Relaxed structures from a DFT study of these cases:
- a Ga dangling bond (backed by three N) with added H near the interface of SiO2 on the polar faces of GaN
- a Ga dangling bond (backed by three N) near the interface of SiO2 on the polar faces of GaN

They can include metastable forms and reference structures, such as a clean host or a free molecule. Learned potentials proposed many of the starting structures, and made any amorphous part.

A periodic cell (Ga79H7N75O73Si33, charge +1), relaxed in r2SCAN:
267
Lattice="11.4786 0 0 -0.4415 11.4701 0 0.483 -0.349 25.1699" pbc="T T T"
N 2.294 8.848 0.428
N 8.452 7.197 0.505
N 4.579 11.108 0.583
N 9.374 4.185 0.696
N 6.241 4.886 0.739
N 3.214 5.737 0.712
N 0.109 6.482 0.706
N 5.404 8.012 0.676
N 1.88 0.461 0.837
N 1.001 3.471 0.842
N 10.704 9.559 0.818
N 7.723 10.345 0.837
N 10.313 1.184 0.893
N 7.188 1.924 0.896
N 4.094 2.725 0.955
Ga 10.245 7.733 1.243
Ga 4.061 9.343 1.199
Ga 6.748 0.095 1.33
Ga 3.708 0.883 1.326
Ga 11.116 4.743 1.349
Ga 8.006 5.431 1.258
Ga 1.87 7.065 1.251
Ga 7.193 8.54 1.31
Ga 1.022 10.09 1.303
Ga 8.981 2.43 1.405
Ga 2.751 4.002 1.427
Ga 4.987 6.206 1.359
Ga 0.56 1.704 1.485
Ga 5.861 3.193 1.498
Ga 9.453 10.886 1.479
N 1.887 7.046 3.243
N 10.241 7.773 3.239
N 4.08 9.312 3.21
N 6.736 0.08 3.311
N 3.669 0.891 3.319
N 11.137 4.722 3.314
N 8.048 5.487 3.259
N 4.976 6.254 3.308
N 7.183 8.527 3.272
N 1.013 10.07 3.272
N 0.578 1.679 3.411
N 8.947 2.428 3.373
N 5.86 3.179 3.427
N 2.758 3.979 3.365
N 9.413 10.843 3.409
Ga 7.178 1.845 3.853
Ga 9.372 4.237 3.949
Ga 3.203 5.774 3.941
Ga 0.111 6.523 3.895
Ga 8.5 7.255 3.93
Ga 5.405 8.049 3.91
Ga 2.337 8.815 3.919
Ga 10.738 9.536 3.937
Ga 7.638 10.299 3.945
Ga 4.522 11.072 3.933
Ga 1.903 0.374 3.953
Ga 10.29 1.163 4.009
Ga 4.068 2.678 3.987
Ga 0.99 3.474 3.989
Ga 6.3 4.997 3.966
H 7.388 2.999 5.546
N 1.895 0.376 5.912
N 7.206 2.046 5.894
N 4.035 2.696 5.947
N 0.978 3.464 5.925
N 9.359 4.237 5.915
N 6.29 4.994 5.931
N 3.222 5.769 5.893
N 0.122 6.527 5.872
N 8.495 7.278 5.9
N 5.422 8.064 5.888
N 2.349 8.838 5.886
N 10.743 9.554 5.895
N 7.634 10.351 5.912
N 4.55 11.118 5.908
N 10.31 1.148 5.963
Ga 11.145 4.747 6.532
Ga 1.901 7.048 6.504
Ga 10.266 7.791 6.539
Ga 6.735 0.076 6.578
Ga 3.634 0.894 6.564
Ga 0.615 1.67 6.573
Ga 9.069 2.446 6.605
Ga 5.711 3.284 6.642
Ga 2.714 4.012 6.563
Ga 8.044 5.516 6.607
Ga 4.971 6.293 6.573
Ga 7.184 8.551 6.569
Ga 4.105 9.318 6.57
Ga 1.009 10.079 6.578
Ga 9.425 10.812 6.552
N 1.927 7.053 8.431
N 6.765 0.166 8.5
N 3.637 0.908 8.511
N 0.608 1.671 8.528
N 8.929 2.454 8.494
N 5.823 3.236 8.54
N 2.708 4.016 8.502
N 11.135 4.719 8.475
N 4.985 6.281 8.536
N 10.258 7.8 8.491
N 7.193 8.569 8.531
N 4.128 9.329 8.54
N 9.435 10.813 8.497
N 8.024 5.511 8.564
N 1.012 10.095 8.555
Ga 10.282 1.164 9.047
Ga 0.158 6.526 9.008
Ga 4.019 2.729 9.101
Ga 2.334 8.801 9.149
Ga 4.538 11.142 9.137
Ga 1.904 0.396 9.248
Ga 7.163 1.963 9.151
Ga 0.966 3.464 9.205
Ga 9.373 4.236 9.153
Ga 3.208 5.781 9.188
Ga 8.509 7.292 9.207
Ga 5.455 8.038 9.214
Ga 10.747 9.54 9.221
Ga 7.678 10.348 9.175
Ga 6.257 5.004 9.269
N 10.233 1.186 10.913
N 0.223 6.526 10.87
N 3.977 2.765 10.973
N 7.122 1.964 11.087
N 9.354 4.212 11.082
N 3.223 5.771 11.107
N 2.375 8.806 11.095
N 7.737 10.375 11.115
N 4.538 11.16 11.111
N 0.894 3.433 11.223
N 8.506 7.276 11.178
N 5.482 8.059 11.229
N 1.929 0.411 11.297
N 6.212 4.962 11.265
N 10.788 9.489 11.257
Ga 4.127 9.349 11.499
Ga 11.105 4.851 11.622
Ga 6.801 0.167 11.716
Ga 0.432 1.573 11.739
Ga 8.922 2.422 11.684
Ga 5.714 3.126 11.749
Ga 10.347 7.595 11.687
Ga 9.537 10.91 11.7
Ga 3.749 1.052 11.77
Ga 2.71 4.01 11.815
Ga 8.014 5.459 11.785
Ga 1.892 7.006 11.796
Ga 7.268 8.623 11.894
Ga 1.095 10.037 11.931
Ga 4.908 6.275 11.973
O 10.624 6.06 13.058
O 10.971 0.34 13.198
O 4.888 2.04 13.215
H 2.724 3.955 13.337
H 1.674 6.941 13.302
O 6.647 -0.168 13.45
O 8.932 1.986 13.44
O 8.181 5.315 13.57
O 7.415 8.939 13.683
O 1.476 9.78 13.671
O 4.809 6.378 13.791
Si 9.827 0.934 14.27
Si 9.604 5.588 14.255
Si 7.08 10.355 14.414
O 8.509 11.117 14.746
Si 4.968 2.429 14.824
O 6.066 3.643 14.867
O 10.148 4.248 14.948
O 3.173 8.085 14.897
Si 2.398 9.504 14.952
O 3.56 10.652 14.957
Si 3.939 6.679 15.125
O 3.515 2.916 15.334
O 2.827 5.491 15.322
O 9.635 6.834 15.284
O 10.584 1.688 15.478
O 5.448 1.204 15.748
O 0.987 3.51 15.677
O 6.11 10.24 15.719
Si 10.899 3.216 15.939
Si 2.498 4.028 15.935
O 7.382 5.847 16.032
Si 4.747 11.084 15.985
Si 6.784 4.321 16.162
O 1.55 9.575 16.311
Si 8.527 6.952 16.447
O 4.795 6.798 16.535
O 7.909 3.298 16.7
O 8.195 8.531 16.656
O 10.51 9.878 16.852
O 5.623 4.45 17.292
O 10.354 3.371 17.472
O 2.626 4.112 17.52
Si 0.501 9.596 17.513
Si 9.032 9.657 17.49
O 4.234 10.808 17.491
O 8.12 10.98 17.678
Si 5.274 5.942 17.853
O 9.124 6.478 17.873
Si 8.823 3.21 18.047
O 0.528 8.166 18.297
O 0.914 10.794 18.543
O 6.606 6.437 18.683
O 8.584 1.825 18.824
Si 2.752 4.871 18.923
O 4.065 5.829 18.912
Si 4.884 -0.175 19.023
Si 8.018 0.322 18.99
O 9.389 9.201 19.012
O 6.427 0.279 19.141
O 8.353 4.367 19.09
Si 8.137 5.976 19.062
O 1.462 5.803 19.208
O 3.995 1.158 19.287
Si 0.993 7.303 19.592
O 2.918 3.664 19.965
O 4.038 10.045 20.003
Si 1.201 -0.132 20.069
O 2.265 8.055 20.247
O 1.643 1.412 20.282
Si 3.126 2.103 20.288
O 8.156 11.085 20.338
Si 9.438 10.107 20.363
O 8.597 6.624 20.461
O 10.705 11.098 20.504
O 11.233 7.14 20.648
Si 2.878 9.384 20.936
O 1.701 10.486 21.066
Si 9.772 7.367 21.292
O 9.474 8.951 21.481
O 3.952 2.193 21.675
O 5.363 0.04 22.305
O 3.252 8.941 22.468
Si 4.836 1.469 22.794
O 9.672 6.746 22.819
O 5.739 8.943 23.386
O 4.915 4.458 23.503
O 11.066 4.569 23.535
O 1.123 7.636 23.494
O 6.047 2.228 23.578
O 9.762 2.212 23.627
O 8.365 4.413 23.629
O 2.321 5.028 23.559
O 6.972 6.543 23.646
O 1.122 1.188 23.72
Ga 5.594 10.682 23.744
O 7.781 -0.26 23.818
O 4.272 6.901 23.791
O 8.314 8.617 23.828
Si 2.285 8.695 23.762
O 9.911 10.638 23.816
O 3.708 1.004 23.941
Ga 6.603 4.001 23.945
Ga 0.756 5.89 23.905
Si 8.529 7.031 23.927
O 1.62 10.187 23.872
Si 9.79 3.757 24.035
Ga 10.858 0.879 24.079
Si 3.771 5.374 24.079
Si 5.735 7.545 24.069
Si 2.309 0.267 24.241
Si 8.446 10.152 24.231
H 7.64 1.549 25.038
H 1.496 3.072 24.987
H 11.133 9.329 24.97
H 4.654 2.405 25.109

A periodic cell (Ga79H7N75O73Si33, net moment 1 μB), relaxed in r2SCAN:
267
Lattice="11.4786 0 0 -0.4415 11.4701 0 0.483 -0.349 25.1699" pbc="T T T"
N 2.305 8.844 0.416
N 8.461 7.192 0.502
N 4.595 11.106 0.584
N 9.389 4.171 0.682
N 6.254 4.877 0.733
N 3.227 5.73 0.699
N 0.122 6.482 0.683
N 5.414 8.007 0.671
N 1.893 0.454 0.827
N 1.028 3.453 0.807
N 10.712 9.549 0.81
N 7.724 10.349 0.832
N 10.327 1.17 0.871
N 7.189 1.917 0.867
N 4.12 2.715 0.947
Ga 8.019 5.422 1.245
Ga 1.882 7.06 1.242
Ga 10.254 7.724 1.241
Ga 4.073 9.343 1.2
Ga 3.721 0.877 1.331
Ga 11.15 4.731 1.301
Ga 7.199 8.542 1.311
Ga 1.03 10.083 1.299
Ga 6.756 0.105 1.366
Ga 8.977 2.4 1.377
Ga 2.773 3.989 1.412
Ga 5 6.2 1.356
Ga 0.569 1.696 1.476
Ga 5.884 3.182 1.512
Ga 9.461 10.877 1.475
N 1.897 7.042 3.226
N 10.243 7.759 3.238
N 4.089 9.312 3.201
N 6.749 0.115 3.325
N 3.678 0.886 3.312
N 8.951 2.392 3.331
N 2.781 3.97 3.344
N 11.189 4.713 3.257
N 8.077 5.468 3.255
N 4.991 6.25 3.301
N 7.19 8.523 3.27
N 1.017 10.062 3.261
N 0.585 1.668 3.396
N 5.875 3.191 3.428
N 9.421 10.829 3.398
Ga 9.429 4.179 3.811
Ga 3.212 5.765 3.925
Ga 0.122 6.511 3.882
Ga 8.5 7.243 3.923
Ga 5.407 8.048 3.91
Ga 2.345 8.811 3.915
Ga 10.742 9.527 3.939
Ga 4.54 11.075 3.946
Ga 1.913 0.366 3.952
Ga 10.295 1.149 4.004
Ga 7.191 1.892 3.989
Ga 4.089 2.67 3.991
Ga 1.022 3.459 3.972
Ga 6.321 4.993 3.966
Ga 7.635 10.312 3.951
N 9.558 4.114 5.775
N 1.891 0.368 5.902
N 7.171 1.929 5.926
N 4.088 2.683 5.94
N 1.041 3.433 5.903
N 6.245 5.011 5.925
H 9.056 4.989 5.872
N 3.188 5.758 5.871
N 0.108 6.513 5.859
N 8.474 7.275 5.91
N 5.412 8.052 5.882
N 2.34 8.825 5.87
N 10.735 9.538 5.891
N 7.631 10.345 5.905
N 4.541 11.091 5.902
N 10.286 1.159 5.95
Ga 8.928 2.413 6.54
Ga 11.259 4.716 6.538
Ga 1.885 7.05 6.505
Ga 9.416 10.815 6.547
Ga 6.738 0.14 6.569
Ga 3.645 0.882 6.559
Ga 0.6 1.656 6.564
Ga 5.848 3.206 6.574
Ga 2.771 3.977 6.56
Ga 4.887 6.302 6.58
Ga 10.262 7.782 6.557
Ga 7.147 8.617 6.581
Ga 4.094 9.321 6.572
Ga 1.009 10.071 6.578
Ga 7.669 5.816 6.825
N 1.918 7.049 8.423
N 6.753 0.144 8.512
N 3.635 0.892 8.5
N 0.597 1.667 8.513
N 8.91 2.466 8.451
N 5.832 3.235 8.511
N 2.71 4.006 8.494
N 11.134 4.717 8.46
N 4.972 6.279 8.532
N 10.246 7.797 8.499
N 7.18 8.562 8.532
N 4.119 9.313 8.514
N 1.011 10.086 8.541
N 9.428 10.812 8.488
N 7.987 5.536 8.638
Ga 10.262 1.173 9.021
Ga 0.156 6.529 9.016
Ga 7.149 1.947 9.146
Ga 4.034 2.712 9.079
Ga 9.369 4.222 9.131
Ga 1.901 0.387 9.234
Ga 0.971 3.451 9.201
Ga 3.192 5.775 9.191
Ga 2.352 8.803 9.18
Ga 10.751 9.548 9.222
Ga 7.662 10.354 9.174
Ga 4.531 11.103 9.164
Ga 6.194 4.976 9.32
Ga 8.505 7.335 9.269
Ga 5.424 8.051 9.261
N 10.219 1.186 10.892
N 0.214 6.518 10.873
N 3.974 2.757 10.957
N 7.122 1.966 11.082
N 9.346 4.216 11.06
N 3.218 5.762 11.106
N 2.377 8.798 11.085
N 7.729 10.37 11.11
N 4.534 11.147 11.096
N 0.887 3.426 11.211
N 8.51 7.28 11.214
N 5.483 8.042 11.214
N 1.916 0.402 11.277
N 6.196 4.95 11.293
N 10.783 9.492 11.251
Ga 11.099 4.845 11.614
Ga 6.769 0.155 11.688
Ga 3.75 1.022 11.721
Ga 0.423 1.561 11.719
Ga 8.912 2.42 11.673
Ga 10.355 7.603 11.696
Ga 9.524 10.906 11.687
Ga 5.705 3.108 11.758
Ga 2.71 4.001 11.804
Ga 8.005 5.454 11.785
Ga 1.899 7.026 11.785
Ga 7.23 8.625 11.895
Ga 4.115 9.346 11.884
Ga 1.117 10.015 11.917
Ga 4.9 6.305 11.976
O 10.632 6.037 13.069
O 10.96 0.349 13.185
O 4.881 2.064 13.218
H 2.7 3.941 13.328
H 1.676 6.918 13.292
O 8.973 2.042 13.444
O 6.71 -0.056 13.451
O 8.183 5.298 13.571
O 7.415 8.991 13.675
O 1.413 9.769 13.687
O 4.78 6.389 13.805
Si 9.834 0.956 14.264
Si 9.601 5.587 14.258
Si 7.082 10.408 14.399
Si 4.96 2.438 14.82
O 8.515 11.151 14.773
O 6.061 3.65 14.885
Si 2.368 9.514 14.948
O 10.135 4.272 15.004
O 3.128 8.087 14.973
O 3.516 10.676 14.983
Si 3.919 6.691 15.139
O 3.509 2.926 15.339
O 2.812 5.498 15.347
O 9.612 6.852 15.272
O 10.595 1.696 15.483
O 0.982 3.519 15.704
O 6.094 10.264 15.691
O 5.429 1.217 15.757
Si 2.496 4.032 15.945
Si 10.896 3.219 15.958
O 7.373 5.846 16.043
Si 4.729 11.095 15.976
Si 6.78 4.319 16.176
O 1.518 9.611 16.314
Si 8.516 6.957 16.444
O 4.789 6.792 16.549
O 7.906 3.297 16.717
O 8.173 8.531 16.672
O 10.48 9.894 16.867
O 5.629 4.447 17.317
O 10.355 3.355 17.498
O 2.639 4.101 17.533
Si 0.477 9.614 17.513
Si 9.003 9.664 17.499
O 4.25 10.81 17.495
O 8.082 10.98 17.699
Si 5.271 5.941 17.863
O 9.121 6.48 17.87
Si 8.821 3.208 18.062
O 0.51 8.181 18.299
O 0.888 10.806 18.553
O 6.603 6.441 18.695
O 8.576 1.827 18.848
Si 2.749 4.872 18.928
O 4.066 5.823 18.931
Si 4.873 -0.162 19.021
Si 7.998 0.329 19.011
O 9.367 9.209 19.022
O 8.355 4.372 19.102
Si 8.136 5.98 19.062
O 6.409 0.307 19.176
O 1.458 5.812 19.194
O 3.968 1.166 19.272
Si 0.988 7.311 19.581
O 2.893 3.67 19.983
O 4.025 10.059 20.003
Si 1.185 -0.129 20.081
O 2.264 8.058 20.234
O 1.633 1.411 20.304
Si 3.115 2.107 20.289
Si 9.424 10.112 20.373
O 8.14 11.087 20.356
O 8.599 6.629 20.461
O 10.688 11.107 20.519
O 11.235 7.143 20.646
Si 2.871 9.386 20.931
O 1.684 10.476 21.068
Si 9.775 7.369 21.292
O 9.475 8.952 21.487
O 3.966 2.187 21.662
O 5.364 0.027 22.311
O 3.26 8.934 22.455
Si 4.844 1.463 22.786
O 9.679 6.745 22.817
O 5.746 8.942 23.384
O 4.928 4.455 23.493
O 11.076 4.569 23.524
O 2.334 5.031 23.542
O 1.133 7.638 23.475
O 6.06 2.224 23.559
O 9.787 2.207 23.604
O 8.375 4.401 23.618
O 6.982 6.541 23.641
O 1.134 1.175 23.699
O 7.795 -0.264 23.789
O 4.285 6.897 23.78
O 8.32 8.614 23.831
Si 2.298 8.692 23.756
O 9.918 10.627 23.805
Ga 5.606 10.681 23.755
O 3.713 1.011 23.933
Ga 6.613 3.991 23.946
Ga 0.767 5.893 23.888
Si 8.537 7.03 23.927
O 1.636 10.183 23.862
Si 9.802 3.749 24.023
Ga 10.871 0.867 24.064
Si 3.784 5.37 24.07
Si 5.745 7.544 24.067
Si 2.321 0.263 24.235
Si 8.451 10.152 24.228
H 7.62 1.534 25.011
H 1.531 3.038 24.954
H 11.14 9.316 24.963
H 4.69 2.389 25.102

A periodic cell (Ga79H7N75O73Si33, charge -1), relaxed in r2SCAN:
267
Lattice="11.4786 0 0 -0.4415 11.4701 0 0.483 -0.349 25.1699" pbc="T T T"
N 2.304 8.855 0.432
N 8.459 7.232 0.509
N 4.566 11.123 0.574
N 9.391 4.222 0.661
N 3.228 5.739 0.727
N 0.124 6.49 0.711
N 5.415 8.027 0.693
N 1.874 0.479 0.846
N 6.257 4.887 0.753
N 10.723 9.563 0.783
N 7.715 10.379 0.808
N 10.31 1.205 0.871
N 7.196 1.943 0.861
N 1.013 3.47 0.859
N 4.125 2.734 0.981
Ga 4.072 9.36 1.223
Ga 8.021 5.456 1.27
Ga 1.885 7.07 1.272
Ga 10.258 7.747 1.254
Ga 1.029 10.101 1.317
Ga 6.739 0.131 1.351
Ga 3.708 0.897 1.359
Ga 8.977 2.464 1.396
Ga 11.128 4.749 1.363
Ga 5.008 6.213 1.384
Ga 7.202 8.587 1.35
Ga 9.464 10.893 1.449
Ga 0.539 1.708 1.529
Ga 2.767 3.998 1.452
Ga 5.9 3.188 1.559
N 10.261 7.77 3.24
N 4.084 9.314 3.218
N 6.666 0.115 3.268
N 3.647 0.904 3.336
N 8.968 2.54 3.308
N 11.163 4.742 3.318
N 8.056 5.538 3.256
N 4.995 6.266 3.323
N 1.903 7.051 3.252
N 7.199 8.594 3.295
N 1.038 10.072 3.276
N 9.478 10.801 3.341
N 0.533 1.675 3.443
N 2.767 3.979 3.382
N 5.898 3.177 3.466
Ga 9.379 4.28 3.946
Ga 3.223 5.775 3.95
Ga 0.127 6.529 3.906
Ga 8.499 7.304 3.935
Ga 5.434 8.072 3.922
Ga 2.353 8.819 3.931
Ga 10.757 9.536 3.929
Ga 4.518 11.087 3.943
Ga 1.88 0.394 3.968
Ga 7.28 1.832 4.042
Ga 4.104 2.683 4.007
Ga 0.988 3.464 4
Ga 6.325 4.991 3.985
Ga 7.661 10.454 4.001
Ga 10.162 1.15 4.052
H 8.504 0.662 4.659
N 1.904 0.386 5.928
N 1 3.474 5.937
N 9.37 4.246 5.91
N 6.301 5.02 5.939
N 3.227 5.772 5.9
N 0.127 6.529 5.884
N 8.508 7.275 5.907
N 5.421 8.054 5.902
N 2.351 8.835 5.898
N 10.747 9.564 5.897
N 4.552 11.098 5.921
N 10.327 1.181 6.028
N 7.136 1.959 6.007
N 4.068 2.705 5.964
N 7.627 10.285 5.982
Ga 8.934 2.446 6.54
Ga 11.143 4.734 6.529
Ga 1.906 7.045 6.505
Ga 10.268 7.8 6.533
Ga 9.408 10.832 6.547
Ga 6.769 0.141 6.568
Ga 3.661 0.898 6.552
Ga 0.613 1.683 6.579
Ga 5.841 3.241 6.574
Ga 2.747 4.004 6.555
Ga 8.057 5.508 6.588
Ga 4.981 6.283 6.571
Ga 7.184 8.532 6.585
Ga 4.117 9.322 6.568
Ga 1.013 10.088 6.569
N 1.93 7.048 8.438
N 6.766 0.139 8.541
N 3.649 0.904 8.515
N 0.62 1.674 8.548
N 8.924 2.457 8.481
N 5.836 3.241 8.531
N 2.719 4.017 8.505
N 11.141 4.718 8.482
N 4.987 6.278 8.544
N 10.263 7.799 8.497
N 9.438 10.81 8.511
N 8.034 5.509 8.565
N 7.196 8.547 8.561
N 4.129 9.318 8.554
N 1.018 10.094 8.557
Ga 10.274 1.176 9.013
Ga 0.16 6.523 9
Ga 7.163 1.953 9.129
Ga 4.046 2.732 9.071
Ga 9.373 4.22 9.134
Ga 2.337 8.798 9.14
Ga 4.551 11.134 9.127
Ga 1.914 0.397 9.228
Ga 0.98 3.467 9.188
Ga 6.264 4.992 9.246
Ga 3.216 5.776 9.181
Ga 8.514 7.281 9.205
Ga 5.459 8.028 9.214
Ga 10.749 9.545 9.205
Ga 7.675 10.339 9.168
N 10.236 1.186 10.9
N 0.226 6.523 10.87
N 3.983 2.761 10.96
N 7.127 1.958 11.089
N 9.358 4.207 11.08
N 3.229 5.769 11.11
N 2.374 8.801 11.096
N 7.742 10.367 11.126
N 4.536 11.153 11.119
N 0.905 3.437 11.22
N 8.513 7.269 11.191
N 5.485 8.053 11.244
N 1.931 0.406 11.297
N 6.218 4.961 11.267
N 10.794 9.488 11.254
Ga 4.128 9.343 11.484
Ga 11.107 4.844 11.607
Ga 6.801 0.161 11.703
Ga 3.748 1.047 11.742
Ga 0.44 1.58 11.694
Ga 8.923 2.415 11.67
Ga 5.722 3.122 11.722
Ga 10.353 7.601 11.667
Ga 9.54 10.908 11.68
Ga 2.72 4.004 11.802
Ga 8.02 5.449 11.777
Ga 1.895 7.002 11.788
Ga 7.274 8.62 11.893
Ga 1.096 10.035 11.92
Ga 4.915 6.27 11.965
O 10.645 6.035 13.068
O 10.952 0.312 13.198
O 4.888 2.045 13.214
H 2.731 3.951 13.328
H 1.686 6.94 13.298
O 6.649 -0.155 13.45
O 8.941 1.994 13.44
O 8.187 5.307 13.571
O 7.405 8.94 13.693
O 1.469 9.767 13.67
O 4.804 6.369 13.797
Si 9.612 5.579 14.247
Si 9.823 0.925 14.258
Si 7.073 10.361 14.409
Si 4.966 2.427 14.812
O 8.492 11.127 14.771
O 6.065 3.641 14.877
O 3.179 8.087 14.918
Si 2.39 9.5 14.947
O 10.138 4.252 14.982
O 3.544 10.656 14.964
Si 3.938 6.674 15.124
O 3.517 2.917 15.338
O 2.816 5.494 15.333
O 9.631 6.831 15.278
O 10.585 1.677 15.474
O 0.984 3.502 15.686
O 6.098 10.239 15.716
O 5.438 1.206 15.751
Si 10.896 3.202 15.941
Si 2.496 4.025 15.931
O 7.374 5.845 16.038
Si 4.739 11.086 15.98
Si 6.785 4.316 16.165
O 1.539 9.565 16.308
Si 8.525 6.949 16.438
O 4.792 6.784 16.542
O 7.912 3.297 16.706
O 8.188 8.527 16.654
O 10.501 9.882 16.853
O 5.632 4.44 17.306
O 10.358 3.345 17.482
O 2.632 4.106 17.517
Si 0.493 9.596 17.51
Si 9.02 9.658 17.483
O 4.229 10.808 17.49
O 8.106 10.981 17.677
Si 5.276 5.932 17.858
O 9.122 6.476 17.866
Si 8.825 3.204 18.052
O 0.513 8.171 18.302
O 0.915 10.799 18.529
O 6.607 6.432 18.689
O 8.571 1.822 18.832
Si 2.747 4.865 18.919
O 4.067 5.816 18.919
Si 4.872 -0.175 19.022
Si 8.007 0.318 18.994
O 9.37 9.2 19.004
O 6.416 0.278 19.143
O 8.362 4.367 19.091
Si 8.143 5.977 19.063
O 1.457 5.804 19.186
O 3.987 1.163 19.275
Si 0.99 7.301 19.59
O 2.894 3.659 19.962
O 4.022 10.048 20
Si 1.196 -0.139 20.062
O 2.273 8.045 20.226
O 1.646 1.4 20.285
Si 3.125 2.101 20.293
O 8.144 11.076 20.336
Si 9.432 10.106 20.357
O 8.605 6.629 20.455
O 10.691 11.111 20.467
O 11.235 7.128 20.647
Si 2.872 9.371 20.941
O 1.676 10.455 21.052
Si 9.777 7.364 21.305
O 9.498 8.953 21.468
O 3.965 2.2 21.662
O 5.311 0.032 22.331
O 3.256 8.916 22.454
Si 4.828 1.482 22.81
O 9.662 6.76 22.823
O 5.73 8.951 23.394
O 4.929 4.466 23.516
O 11.068 4.616 23.49
O 1.136 7.653 23.493
O 6.059 2.235 23.552
O 9.804 2.253 23.578
O 8.363 4.414 23.602
O 2.339 5.043 23.562
O 1.126 1.181 23.692
O 6.981 6.567 23.66
O 7.765 -0.249 23.76
O 4.284 6.906 23.807
O 8.323 8.649 23.796
Si 2.308 8.701 23.78
Ga 5.578 10.691 23.773
O 9.895 10.676 23.776
Ga 0.774 5.903 23.927
Si 8.531 7.07 23.946
O 1.683 10.21 23.859
O 3.692 1.073 23.957
Si 9.803 3.791 24.016
Ga 6.615 3.999 23.981
Ga 10.861 0.907 24.083
Si 3.786 5.378 24.104
Si 5.742 7.561 24.096
Si 8.435 10.185 24.214
Si 2.314 0.292 24.259
H 11.173 9.305 24.934
H 7.627 1.574 25.006
H 1.511 3.056 25.006
H 4.692 2.411 25.137
